Relaxed structures: R-3m Ba3P2O8(0001) on R-3m Bi2Te2S(0001)

4 cells of Ba3P2O8(0001) on 7 of Bi2Te2S(0001), with [2-1-10] along [41-50]; the film is strained by +1.1% and +1.1% in the plane and −0.5% along its normal. The learned potential PET-MAD placed the film on the substrate, for up to three pairs of terminations. DFT then relaxed up to 6 Å on each side of the interface, with the rest of the substrate held and the rest of the film rigid, and the same atoms of each slab alone.

The strained slab of R-3m Ba3P2O8(0001) alone (36 Ba, 96 O and 24 P atoms), relaxed in r2SCAN+rVV10:
156
Lattice="-2.1296 11.0657 0 -8.5184 -7.3771 0 0 0 32" pbc="T T F"
Ba -8.931 -2.869 6.591
Ba -4.672 0.819 6.591
Ba -9.996 2.664 6.591
Ba -5.737 6.352 6.591
O -8.57 -5.669 6.992
O -6.213 -3.627 6.987
O -4.31 -1.98 6.992
O -6.687 -1.156 6.992
O -9.634 -0.136 6.992
O -1.954 0.062 6.987
O -7.278 1.906 6.987
O -2.428 2.533 6.992
O -5.375 3.552 6.992
O -7.752 4.377 6.992
O -3.019 5.595 6.987
O -3.493 8.066 6.992
P -5.737 -2.255 7.526
P -1.478 1.433 7.526
P -6.802 3.278 7.526
P -2.543 6.966 7.526
Ba -6.801 -5.326 9.027
Ba -2.541 -1.637 9.027
Ba -7.865 0.207 9.027
Ba -3.606 3.896 9.027
O -8.932 -2.873 9.082
O -5.739 -2.259 9.069
O -4.673 0.816 9.082
O -1.48 1.429 9.069
O -9.997 2.66 9.082
O -6.803 3.273 9.069
O -5.738 6.348 9.082
O -2.544 6.962 9.069
P -8.931 -2.87 10.625
P -4.672 0.818 10.625
P -9.996 2.662 10.625
P -5.737 6.351 10.625
O -7.974 -3.976 11.138
O -8.451 -1.488 11.135
O -3.715 -0.287 11.138
O -6.108 0.544 11.137
O -9.039 1.557 11.138
O -4.192 2.2 11.135
O -9.516 4.045 11.135
O -1.849 4.232 11.137
O -4.78 5.246 11.138
O -7.173 6.076 11.137
O -5.257 7.733 11.135
O -2.913 9.765 11.137
Ba -5.737 -2.255 11.67
Ba -1.478 1.433 11.67
Ba -6.802 3.278 11.67
Ba -2.543 6.966 11.67
Ba -6.8 -5.33 13.39
Ba -2.541 -1.641 13.39
Ba -7.865 0.203 13.39
Ba -3.606 3.892 13.39
O -4.554 -3.604 13.928
O -7.496 -2.603 13.927
O -5.157 -0.556 13.926
O -0.295 0.084 13.928
O -3.236 1.086 13.927
O -5.619 1.928 13.928
O -8.56 2.93 13.927
O -0.898 3.133 13.926
O -6.222 4.977 13.926
O -1.359 5.617 13.928
O -4.301 6.619 13.927
O -1.963 8.666 13.926
P -8.93 -2.869 14.452
P -4.67 0.819 14.452
P -9.995 2.664 14.452
P -5.735 6.352 14.452
O -6.801 -5.328 16.006
O -8.929 -2.87 15.988
Ba -5.736 -2.253 15.996
O -2.542 -1.64 16.006
O -7.865 0.205 16.006
O -4.67 0.819 15.988
Ba -1.477 1.435 15.996
O -9.994 2.663 15.988
Ba -6.801 3.279 15.996
O -3.606 3.893 16.006
O -5.734 6.352 15.988
Ba -2.542 6.968 15.996
P -6.801 -5.328 17.541
P -2.542 -1.64 17.541
P -7.866 0.204 17.541
P -3.607 3.893 17.541
O -8.235 -5.596 18.066
O -6.314 -3.953 18.065
O -3.976 -1.907 18.066
O -6.917 -0.904 18.067
O -2.055 -0.264 18.065
O -9.3 -0.063 18.066
O -7.379 1.58 18.065
O -2.658 2.785 18.067
O -5.041 3.626 18.066
O -7.982 4.629 18.067
O -3.12 5.269 18.065
O -3.723 8.318 18.067
Ba -8.932 -2.87 18.604
Ba -4.672 0.819 18.604
Ba -9.996 2.663 18.604
Ba -5.737 6.351 18.604
Ba -5.735 -2.256 20.323
Ba -1.476 1.433 20.323
Ba -6.8 3.277 20.323
Ba -2.541 6.965 20.323
O -7.748 -4.219 20.861
O -8.352 -1.171 20.86
O -3.489 -0.531 20.861
O -6.431 0.471 20.86
O -8.813 1.314 20.861
O -4.093 2.518 20.86
O -2.172 4.16 20.86
O -9.417 4.362 20.86
O -4.554 5.002 20.861
O -7.496 6.004 20.86
O -5.157 8.051 20.86
O -3.236 9.693 20.86
P -6.8 -5.328 21.376
P -2.541 -1.64 21.376
P -7.865 0.205 21.376
P -3.606 3.893 21.376
O -6.798 -5.329 22.917
O -5.732 -2.265 22.912
O -2.538 -1.641 22.917
O -7.862 0.203 22.917
O -1.473 1.424 22.912
O -6.797 3.268 22.912
O -3.603 3.892 22.917
O -2.537 6.957 22.912
Ba -8.933 -2.864 22.969
Ba -4.674 0.824 22.969
Ba -9.998 2.669 22.969
Ba -5.739 6.357 22.969
P -5.736 -2.257 24.456
P -1.477 1.432 24.456
P -6.801 3.276 24.456
P -2.542 6.965 24.456
O -4.792 -3.357 24.997
O -7.165 -2.52 24.987
O -5.254 -0.884 24.984
O -0.533 0.332 24.997
O -2.905 1.169 24.987
O -5.857 2.176 24.997
O -0.995 2.804 24.984
O -8.229 3.013 24.987
O -6.319 4.649 24.984
O -1.598 5.865 24.997
O -3.97 6.702 24.987
O -2.06 8.337 24.984
Ba -6.801 -5.33 25.414
Ba -2.542 -1.641 25.414
Ba -7.866 0.203 25.414
Ba -3.607 3.892 25.414
